Relaxed surfaces of ZrGa2Ta2C2 (P63/mmc)

Miller indices refer to the conventional cell with roughly a = 3.2 Å, c = 24.2 Å. A slab's termination, or an adsorbate's site, needn't be the most stable one. Unless it was free, the lattice is the bulk crystal's, which may come from another functional.

A (0001) slab with H added as an adsorbate (16 C, 16 Ga, 1 H, 16 Ta and 8 Zr atoms), relaxed in RPBE with the first 28 atoms held:
57
Lattice="6.4137 0 0 -3.2069 5.5545 0 0 0 36.7096" pbc="T T F"
Ga 0 0 6.215
Ga 3.207 0 6.215
Ga -1.603 2.777 6.215
Ga 1.603 2.777 6.215
Ta 0 1.851 8.442
Ta 3.207 1.851 8.442
Ta -1.603 4.629 8.442
Ta 1.603 4.629 8.442
C 1.603 0.926 9.587
C 4.81 0.926 9.587
C 0 3.703 9.587
C 3.207 3.703 9.587
Zr 0 0 11.046
Zr 3.207 0 11.046
Zr -1.603 2.777 11.046
Zr 1.603 2.777 11.046
C 0 1.851 12.525
C 3.207 1.851 12.525
C -1.603 4.629 12.525
C 1.603 4.629 12.525
Ta 1.603 0.926 13.651
Ta 4.81 0.926 13.651
Ta 0 3.703 13.651
Ta 3.207 3.703 13.651
Ga 0 0 15.852
Ga 3.207 0 15.852
Ga -1.603 2.777 15.852
Ga 1.603 2.777 15.852
Ga -1.602 2.778 18.358
Ga 1.598 2.778 18.358
Ga -0.002 5.549 18.358
Ga 3.205 5.553 18.359
Ta 1.603 0.925 20.552
Ta 4.807 0.925 20.553
Ta -0.001 3.702 20.555
Ta 3.205 3.701 20.553
C -0.002 1.85 21.689
C 3.205 1.85 21.693
C -1.606 4.628 21.689
C 1.602 4.628 21.689
Zr 3.205 0.004 23.169
Zr 1.606 2.774 23.169
Zr 4.804 2.774 23.169
Zr 3.205 5.554 23.152
C 1.619 0.935 24.63
C 4.792 0.935 24.63
C -0.001 3.702 24.605
C 3.205 3.683 24.63
Ta -0.002 1.839 25.754
Ta -1.615 4.634 25.754
Ta 1.612 4.634 25.754
Ta 3.205 1.85 25.867
Ga -1.4 2.895 27.933
Ga 1.398 2.894 27.933
Ga -0.002 5.318 27.933
Ga 3.206 5.554 27.964
H 3.205 5.553 29.53

A (0001) slab (16 C, 16 Ga, 16 Ta and 8 Zr atoms), relaxed in RPBE with the first 28 atoms held:
56
Lattice="6.4137 0 0 -3.2069 5.5545 0 0 0 36.7096" pbc="T T F"
Ga 0 0 6.215
Ga 3.207 0 6.215
Ga -1.603 2.777 6.215
Ga 1.603 2.777 6.215
Ta 0 1.851 8.442
Ta 3.207 1.851 8.442
Ta -1.603 4.629 8.442
Ta 1.603 4.629 8.442
C 1.603 0.926 9.587
C 4.81 0.926 9.587
C 0 3.703 9.587
C 3.207 3.703 9.587
Zr 0 0 11.046
Zr 3.207 0 11.046
Zr -1.603 2.777 11.046
Zr 1.603 2.777 11.046
C 0 1.851 12.525
C 3.207 1.851 12.525
C -1.603 4.629 12.525
C 1.603 4.629 12.525
Ta 1.603 0.926 13.651
Ta 4.81 0.926 13.651
Ta 0 3.703 13.651
Ta 3.207 3.703 13.651
Ga 0 0 15.852
Ga 3.207 0 15.852
Ga -1.603 2.777 15.852
Ga 1.603 2.777 15.852
Ga 0 0 18.357
Ga 3.206 0.001 18.358
Ga 1.604 2.776 18.358
Ga 4.809 2.776 18.358
Ta 1.605 0.927 20.553
Ta 4.808 0.927 20.553
Ta 0 3.703 20.556
Ta 3.206 3.701 20.553
C 0 1.851 21.685
C 3.207 1.851 21.689
C -1.604 4.628 21.685
C 1.603 4.629 21.685
Zr 0 0 23.147
Zr 3.207 0.007 23.165
Zr 1.61 2.773 23.165
Zr 4.803 2.773 23.165
C 1.616 0.933 24.624
C 4.798 0.932 24.625
C 0 3.703 24.616
C 3.206 3.689 24.625
Ta 0 1.835 25.736
Ta -1.618 4.637 25.736
Ta 1.617 4.636 25.739
Ta 3.206 1.851 25.875
Ga -1.423 2.882 27.948
Ga 1.43 2.875 27.95
Ga -0.002 5.356 27.95
Ga 0.004 0.002 28.202
